Relaxed structures from a DFT study of In on Si's site at the 90° Shockley partial in Si (Fd-3m)

They can include metastable forms and reference structures, such as a clean host or a free molecule. Learned potentials proposed many of the starting structures, and made any amorphous part.

The defect in the dipole's cell (InSi575, charge +1), relaxed in r2SCAN:
576
Lattice="18.8433 -18.9121 -0.0004 21.0148 18.9121 -0.0003 0 0 15.3992" pbc="T T T"
Si 16.452 -12.983 0.045
Si 23.08 -12.992 0.045
Si 18.669 -12.199 0.038
Si 25.255 -12.162 0.037
Si 11.934 -9.83 0.029
Si 7.474 -6.645 0.05
Si 9.706 -5.78 0.046
Si 30.748 3.428 0.043
Si 30.728 5.835 0.036
Si 32.958 6.687 0.043
Si 26.254 9.072 0
Si 28.494 9.87 0.03
Si 15.165 12.162 0.031
Si 21.751 12.214 0.036
Si 17.337 12.996 0.036
Si 23.965 13.004 0.046
Si 21.001 -16.149 0.099
Si 16.547 -15.343 0.086
Si 9.695 -3.366 0.067
Si 31.79 -2.91 0.081
Si 5.062 -2.744 0.106
Si 35.346 2.769 0.098
Si 8.645 2.893 0.128
Si 4.336 3.568 0.1
Si 17.235 15.348 0.086
Si 23.864 15.363 0.088
Si 19.411 16.163 0.093
Si 37.928 -0.394 0.18
Si 2.471 0.406 0.189
Si 35.661 0.41 0.23
Si 31.45 -0.611 0.299
Si 4.73 -0.39 0.259
Si 9.088 0.616 0.533
Si 11.36 0.625 1.423
In 29.073 -0.58 1.632
Si 15.752 -0.397 1.691
Si 24.719 0.411 1.707
Si 26.431 -3.626 1.838
Si 13.152 -3.47 1.823
Si 19.91 -3.541 1.83
Si 15.455 -2.74 1.82
Si 22.15 -2.735 1.824
Si 22.443 -0.388 1.756
Si 18.016 0.395 1.755
Si 18.29 2.744 1.816
Si 24.985 2.759 1.825
Si 11.776 2.905 1.784
Si 27.279 3.501 1.831
Si 13.992 3.588 1.803
Si 20.526 3.551 1.83
Si 14.054 5.926 1.843
Si 21.939 -9.854 1.92
Si 15.292 -9.834 1.927
Si 28.517 -9.807 1.867
Si 17.526 -9.054 1.917
Si 24.134 -9.056 1.912
Si 30.732 -6.806 1.861
Si 17.562 -6.69 1.876
Si 24.153 -6.717 1.876
Si 26.353 -5.956 1.858
Si 19.797 -5.9 1.869
Si 13.087 -5.849 1.878
Si 28.666 -3.067 1.856
Si 20.632 5.911 1.868
Si 27.34 5.881 1.878
Si 16.258 6.698 1.865
Si 22.863 6.706 1.878
Si 9.684 6.79 1.861
Si 16.28 9.042 1.904
Si 22.897 9.069 1.917
Si 11.903 9.792 1.865
Si 18.475 9.852 1.915
Si 25.127 9.858 1.929
Si 17.685 -16.139 2.017
Si 19.884 -15.35 2.015
Si 13.082 -13.008 1.977
Si 19.779 -12.996 1.969
Si 15.313 -12.206 1.964
Si 21.977 -12.206 1.963
Si 10.815 -9.014 1.957
Si 10.828 -6.611 1.959
Si 32.904 -5.987 1.957
Si 6.316 -5.879 1.98
Si 32.842 -3.652 2.027
Si 6.241 -3.508 2.018
Si 34.975 -2.768 2.017
Si 8.464 -2.645 2.028
Si 31.924 2.681 2.017
Si 5.434 2.768 2.036
Si 34.161 3.528 2.011
Si 7.564 3.656 2.041
Si 7.505 5.986 1.969
Si 29.597 6.645 1.956
Si 29.61 9.049 1.956
Si 18.437 12.206 1.956
Si 25.103 12.228 1.965
Si 20.634 13.004 1.965
Si 20.526 15.359 2.01
Si 22.724 16.156 2.019
Si 1.397 -0.398 2.104
Si 34.553 -0.435 2.146
Si 38.999 0.413 2.097
Si 5.8 0.422 2.207
Si 32.207 0.322 2.317
Si 8.081 -0.31 2.392
Si 12.378 -0.305 3.418
Si 14.674 0.403 3.591
Si 27.875 0.446 3.626
Si 25.42 -2.744 3.741
Si 12.027 -2.644 3.74
Si 19.095 -0.4 3.684
Si 25.665 -0.385 3.679
Si 21.354 0.41 3.688
Si 15.001 2.745 3.72
Si 17.223 3.536 3.744
Si 10.773 3.752 3.735
Si 18.635 -9.843 3.847
Si 25.221 -9.837 3.842
Si 20.85 -9.052 3.839
Si 27.418 -9.068 3.798
Si 14.169 -9.042 3.848
Si 27.421 -6.751 3.785
Si 14.2 -6.662 3.807
Si 20.882 -6.693 3.801
Si 29.656 -6.127 3.808
Si 16.455 -5.9 3.795
Si 23.096 -5.893 3.793
Si 29.668 -3.841 3.795
Si 16.558 -3.538 3.75
Si 23.201 -3.534 3.759
Si 18.821 -2.75 3.75
Si 28.356 2.739 3.802
Si 21.615 2.762 3.75
Si 23.874 3.555 3.756
Si 17.325 5.893 3.785
Si 23.972 5.919 3.798
Si 10.779 6.056 3.774
Si 12.999 6.729 3.772
Si 19.539 6.699 3.796
Si 26.224 6.691 3.811
Si 13.002 9.047 3.793
Si 19.57 9.058 3.835
Si 26.253 9.07 3.848
Si 15.195 9.83 3.832
Si 21.783 9.854 3.846
Si 21 -16.151 3.947
Si 16.543 -15.348 3.933
Si 16.448 -12.987 3.894
Si 23.078 -12.996 3.895
Si 18.665 -12.203 3.888
Si 25.252 -12.169 3.889
Si 11.928 -9.838 3.881
Si 7.474 -6.646 3.9
Si 9.706 -5.78 3.896
Si 9.695 -3.366 3.916
Si 35.341 2.763 3.943
Si 30.708 3.399 3.923
Si 4.334 3.565 3.95
Si 30.711 5.814 3.897
Si 32.944 6.675 3.898
Si 28.493 9.869 3.881
Si 15.163 12.165 3.878
Si 21.75 12.214 3.885
Si 17.335 12.999 3.885
Si 23.965 13.005 3.894
Si 17.232 15.352 3.939
Si 23.864 15.363 3.936
Si 19.408 16.162 3.938
Si 31.765 -2.903 3.975
Si 5.062 -2.744 3.955
Si 37.905 -0.398 4.008
Si 2.471 0.404 4.035
Si 8.646 2.893 3.978
Si 4.73 -0.391 4.106
Si 35.625 0.4 4.061
Si 31.273 -0.628 4.353
Si 9.091 0.616 4.383
Si 29.025 -0.623 5.308
Si 11.363 0.624 5.273
Si 15.752 -0.397 5.54
Si 28.634 -2.914 5.643
Si 22.377 -0.384 5.637
Si 18.015 0.394 5.605
Si 24.613 0.423 5.605
Si 11.776 2.905 5.634
Si 28.52 -9.812 5.72
Si 30.75 -6.835 5.736
Si 17.558 -6.691 5.727
Si 24.16 -6.702 5.722
Si 19.79 -5.902 5.721
Si 26.366 -5.939 5.702
Si 13.087 -5.849 5.728
Si 26.422 -3.601 5.67
Si 13.152 -3.47 5.673
Si 19.899 -3.544 5.683
Si 15.454 -2.741 5.669
Si 22.132 -2.737 5.678
Si 18.29 2.743 5.666
Si 24.958 2.768 5.689
Si 27.244 3.548 5.718
Si 13.993 3.588 5.653
Si 20.525 3.551 5.679
Si 14.055 5.925 5.694
Si 20.632 5.91 5.717
Si 16.259 6.698 5.714
Si 22.863 6.706 5.728
Si 9.685 6.786 5.713
Si 11.911 9.77 5.73
Si 13.087 -13.009 5.826
Si 19.78 -12.994 5.818
Si 15.314 -12.205 5.813
Si 21.979 -12.202 5.812
Si 15.292 -9.834 5.777
Si 21.943 -9.848 5.769
Si 17.524 -9.054 5.767
Si 10.814 -9.014 5.807
Si 24.139 -9.046 5.76
Si 10.828 -6.611 5.809
Si 32.916 -5.994 5.812
Si 6.316 -5.879 5.829
Si 27.324 5.912 5.753
Si 7.505 5.984 5.819
Si 29.591 6.648 5.812
Si 16.281 9.042 5.752
Si 22.897 9.069 5.766
Si 29.609 9.05 5.808
Si 18.475 9.851 5.763
Si 25.126 9.858 5.778
Si 18.437 12.206 5.804
Si 25.103 12.227 5.813
Si 20.634 13.005 5.813
Si 17.684 -16.14 5.863
Si 19.883 -15.35 5.863
Si 32.86 -3.66 5.879
Si 6.241 -3.508 5.867
Si 34.984 -2.761 5.875
Si 8.464 -2.646 5.877
Si 1.389 -0.399 5.944
Si 38.987 0.41 5.931
Si 31.95 2.668 5.868
Si 5.434 2.767 5.885
Si 34.172 3.531 5.859
Si 7.565 3.654 5.89
Si 20.526 15.361 5.858
Si 22.723 16.156 5.866
Si 34.597 -0.416 6.028
Si 5.801 0.422 6.055
Si 8.082 -0.31 6.241
Si 32.317 0.323 6.193
Si 12.381 -0.305 7.269
Si 28.036 0.317 7.291
Si 14.679 0.401 7.444
Si 19.072 -0.399 7.549
Si 25.744 -0.396 7.465
Si 27.421 -9.059 7.645
Si 20.884 -6.691 7.65
Si 27.424 -6.74 7.629
Si 29.643 -6.064 7.626
Si 16.453 -5.901 7.647
Si 23.098 -5.89 7.642
Si 29.649 -3.758 7.591
Si 16.553 -3.539 7.603
Si 23.201 -3.533 7.604
Si 18.813 -2.751 7.604
Si 25.421 -2.741 7.583
Si 12.028 -2.644 7.59
Si 21.317 0.415 7.562
Si 15.002 2.743 7.57
Si 28.393 2.665 7.595
Si 21.603 2.765 7.609
Si 17.224 3.535 7.595
Si 23.86 3.563 7.616
Si 10.773 3.75 7.586
Si 17.326 5.891 7.635
Si 10.78 6.053 7.625
Si 13.002 6.719 7.628
Si 19.539 6.697 7.647
Si 16.453 -12.984 7.743
Si 23.079 -12.994 7.743
Si 18.669 -12.199 7.737
Si 25.253 -12.164 7.737
Si 11.929 -9.839 7.73
Si 18.637 -9.84 7.697
Si 25.224 -9.83 7.689
Si 14.169 -9.043 7.698
Si 20.852 -9.049 7.689
Si 14.198 -6.663 7.658
Si 7.473 -6.643 7.75
Si 9.706 -5.779 7.746
Si 30.716 5.809 7.742
Si 23.965 5.925 7.655
Si 26.212 6.712 7.675
Si 32.947 6.674 7.746
Si 13.008 9.035 7.653
Si 19.57 9.056 7.684
Si 26.248 9.084 7.707
Si 15.2 9.824 7.684
Si 21.783 9.853 7.696
Si 28.491 9.873 7.732
Si 15.173 12.158 7.728
Si 21.75 12.213 7.734
Si 17.342 12.997 7.737
Si 23.964 13.005 7.742
Si 21.001 -16.15 7.795
Si 16.551 -15.343 7.782
Si 9.696 -3.365 7.766
Si 31.775 -2.894 7.809
Si 5.062 -2.744 7.803
Si 35.355 2.765 7.792
Si 8.645 2.892 7.828
Si 30.722 3.392 7.758
Si 4.335 3.567 7.798
Si 17.244 15.35 7.787
Si 23.864 15.364 7.785
Si 19.417 16.163 7.791
Si 37.937 -0.392 7.87
Si 2.469 0.404 7.876
Si 35.682 0.408 7.919
Si 4.729 -0.39 7.952
Si 31.327 -0.614 8.191
Si 9.088 0.615 8.233
Si 29.07 -0.621 9.118
Si 11.36 0.623 9.123
Si 15.75 -0.398 9.401
Si 24.679 0.412 9.413
Si 26.371 -5.929 9.548
Si 26.436 -3.59 9.511
Si 13.151 -3.47 9.525
Si 19.903 -3.541 9.532
Si 28.65 -2.902 9.491
Si 15.454 -2.741 9.523
Si 22.139 -2.735 9.525
Si 22.419 -0.385 9.466
Si 18.013 0.395 9.472
Si 18.286 2.744 9.522
Si 24.975 2.758 9.527
Si 11.776 2.903 9.485
Si 27.272 3.499 9.525
Si 13.993 3.582 9.505
Si 20.52 3.551 9.538
Si 14.057 5.917 9.546
Si 15.295 -9.831 9.626
Si 21.946 -9.844 9.618
Si 28.52 -9.807 9.567
Si 17.528 -9.051 9.616
Si 24.143 -9.04 9.609
Si 30.739 -6.796 9.56
Si 17.561 -6.689 9.576
Si 24.165 -6.696 9.57
Si 19.795 -5.9 9.57
Si 13.086 -5.849 9.578
Si 20.629 5.911 9.572
Si 27.336 5.88 9.579
Si 16.26 6.694 9.565
Si 22.859 6.707 9.584
Si 9.685 6.79 9.561
Si 16.284 9.038 9.602
Si 22.894 9.071 9.62
Si 11.904 9.798 9.566
Si 18.478 9.849 9.614
Si 25.121 9.868 9.632
Si 17.693 -16.136 9.713
Si 19.89 -15.345 9.713
Si 13.092 -13.005 9.674
Si 19.785 -12.99 9.667
Si 15.319 -12.201 9.662
Si 21.983 -12.198 9.662
Si 10.814 -9.014 9.655
Si 10.827 -6.611 9.658
Si 32.919 -5.993 9.654
Si 6.314 -5.876 9.679
Si 32.866 -3.662 9.713
Si 6.24 -3.506 9.717
Si 34.99 -2.76 9.717
Si 8.463 -2.645 9.727
Si 31.962 2.671 9.711
Si 5.432 2.768 9.735
Si 34.182 3.536 9.705
Si 7.563 3.656 9.739
Si 7.505 5.987 9.668
Si 29.594 6.645 9.654
Si 29.609 9.049 9.655
Si 18.443 12.203 9.654
Si 25.1 12.235 9.667
Si 20.638 13.003 9.665
Si 20.533 15.359 9.707
Si 22.728 16.156 9.718
Si 1.409 -0.397 9.798
Si 39.02 0.416 9.783
Si 34.63 -0.411 9.867
Si 5.795 0.422 9.905
Si 32.355 0.33 10.031
Si 8.078 -0.31 10.091
Si 12.375 -0.306 11.12
Si 28.062 0.332 11.084
Si 25.776 -0.395 11.303
Si 14.67 0.401 11.297
Si 29.656 -3.752 11.443
Si 25.433 -2.739 11.428
Si 12.026 -2.645 11.441
Si 19.107 -0.401 11.401
Si 21.374 0.408 11.41
Si 15 2.742 11.423
Si 28.405 2.673 11.436
Si 17.22 3.537 11.449
Si 10.771 3.751 11.434
Si 18.641 -9.836 11.546
Si 25.225 -9.828 11.539
Si 27.424 -9.056 11.493
Si 14.172 -9.04 11.547
Si 20.856 -9.046 11.538
Si 14.201 -6.66 11.507
Si 20.889 -6.687 11.499
Si 27.428 -6.735 11.475
Si 29.647 -6.06 11.474
Si 16.457 -5.899 11.497
Si 23.104 -5.886 11.491
Si 16.559 -3.537 11.454
Si 23.21 -3.528 11.451
Si 18.824 -2.75 11.456
Si 21.616 2.761 11.457
Si 23.876 3.549 11.461
Si 17.324 5.893 11.488
Si 23.972 5.916 11.502
Si 10.778 6.055 11.474
Si 12.999 6.726 11.47
Si 19.537 6.7 11.5
Si 26.221 6.697 11.504
Si 13.004 9.044 11.488
Si 19.57 9.058 11.537
Si 26.252 9.076 11.547
Si 15.2 9.822 11.53
Si 21.782 9.856 11.549
Si 21.001 -16.149 11.648
Si 16.559 -15.339 11.631
Si 16.458 -12.979 11.592
Si 23.08 -12.992 11.594
Si 18.674 -12.196 11.587
Si 25.254 -12.162 11.587
Si 11.931 -9.835 11.578
Si 7.473 -6.643 11.598
Si 9.705 -5.779 11.595
Si 9.694 -3.365 11.616
Si 31.791 -2.902 11.646
Si 35.364 2.771 11.638
Si 30.732 3.402 11.597
Si 4.336 3.568 11.65
Si 30.72 5.817 11.587
Si 32.952 6.679 11.593
Si 28.492 9.872 11.578
Si 15.173 12.155 11.571
Si 21.751 12.216 11.587
Si 17.344 12.994 11.583
Si 23.964 13.008 11.598
Si 17.245 15.346 11.629
Si 23.864 15.366 11.639
Si 19.42 16.162 11.638
Si 5.062 -2.743 11.656
Si 37.962 -0.392 11.713
Si 2.47 0.406 11.736
Si 8.644 2.893 11.677
Si 4.729 -0.39 11.808
Si 35.717 0.416 11.751
Si 31.369 -0.615 12.007
Si 9.085 0.616 12.083
Si 29.112 -0.62 12.9
Si 11.357 0.624 12.973
Si 15.752 -0.398 13.244
Si 28.659 -2.892 13.345
Si 22.469 -0.39 13.335
Si 18.017 0.394 13.31
Si 24.76 0.406 13.283
Si 11.774 2.905 13.334
Si 28.518 -9.807 13.416
Si 30.741 -6.814 13.402
Si 17.565 -6.686 13.426
Si 24.169 -6.694 13.42
Si 19.799 -5.898 13.42
Si 26.377 -5.929 13.397
Si 13.088 -5.848 13.428
Si 26.446 -3.588 13.355
Si 13.152 -3.47 13.374
Si 19.914 -3.539 13.385
Si 15.455 -2.741 13.371
Si 22.157 -2.736 13.38
Si 18.291 2.743 13.369
Si 24.99 2.76 13.383
Si 27.274 3.522 13.36
Si 13.99 3.589 13.353
Si 20.526 3.551 13.383
Si 14.053 5.926 13.393
Si 20.632 5.911 13.419
Si 27.338 5.9 13.423
Si 16.257 6.699 13.416
Si 22.863 6.705 13.429
Si 9.684 6.79 13.41
Si 11.906 9.786 13.411
Si 13.098 -12.994 13.522
Si 19.783 -12.991 13.519
Si 15.325 -12.196 13.511
Si 21.982 -12.198 13.513
Si 15.298 -9.827 13.476
Si 21.947 -9.844 13.468
Si 10.816 -9.012 13.504
Si 17.53 -9.048 13.466
Si 24.145 -9.039 13.459
Si 10.828 -6.609 13.508
Si 32.919 -6.006 13.5
Si 6.316 -5.879 13.53
Si 31.976 2.701 13.549
Si 7.505 5.987 13.518
Si 29.599 6.653 13.5
Si 16.28 9.043 13.455
Si 22.897 9.069 13.467
Si 29.611 9.054 13.503
Si 18.475 9.852 13.465
Si 25.127 9.857 13.479
Si 18.439 12.206 13.506
Si 25.103 12.227 13.515
Si 20.635 13.005 13.517
Si 17.687 -16.137 13.568
Si 19.887 -15.347 13.565
Si 32.868 -3.678 13.554
Si 6.241 -3.508 13.568
Si 34.993 -2.77 13.561
Si 8.463 -2.645 13.578
Si 39.002 0.414 13.648
Si 5.433 2.768 13.585
Si 34.195 3.549 13.551
Si 7.564 3.656 13.59
Si 20.527 15.361 13.56
Si 22.724 16.158 13.571
Si 1.399 -0.396 13.657
Si 34.678 -0.417 13.687
Si 5.798 0.422 13.757
Si 32.428 0.371 13.814
Si 8.079 -0.31 13.942
Si 28.195 0.434 14.817
Si 12.377 -0.305 14.968
Si 14.673 0.403 15.141
Si 19.098 -0.4 15.238
Si 25.885 -0.41 15.199
Si 21.359 0.41 15.243
Si 27.424 -9.053 15.344
Si 20.892 -6.687 15.349
Si 27.426 -6.732 15.33
Si 29.653 -6.07 15.312
Si 16.458 -5.898 15.346
Si 23.11 -5.887 15.343
Si 29.653 -3.768 15.293
Si 16.559 -3.537 15.302
Si 23.229 -3.526 15.308
Si 25.469 -2.751 15.29
Si 18.823 -2.749 15.302
Si 12.027 -2.644 15.29
Si 15 2.745 15.269
Si 28.43 2.74 15.274
Si 21.618 2.763 15.302
Si 17.222 3.537 15.295
Si 23.877 3.555 15.308
Si 10.772 3.752 15.285
Si 17.325 5.893 15.335
Si 23.973 5.919 15.349
Si 10.778 6.056 15.324
Si 12.998 6.728 15.322
Si 19.538 6.699 15.347
Si 13.002 9.047 15.341
Si 18.639 -9.838 15.396
Si 25.225 -9.828 15.389
Si 14.174 -9.037 15.397
Si 20.855 -9.047 15.389
Si 14.202 -6.659 15.357
Si 26.224 6.692 15.359
Si 19.57 9.058 15.385
Si 15.196 9.828 15.384
Si 21.783 9.854 15.396
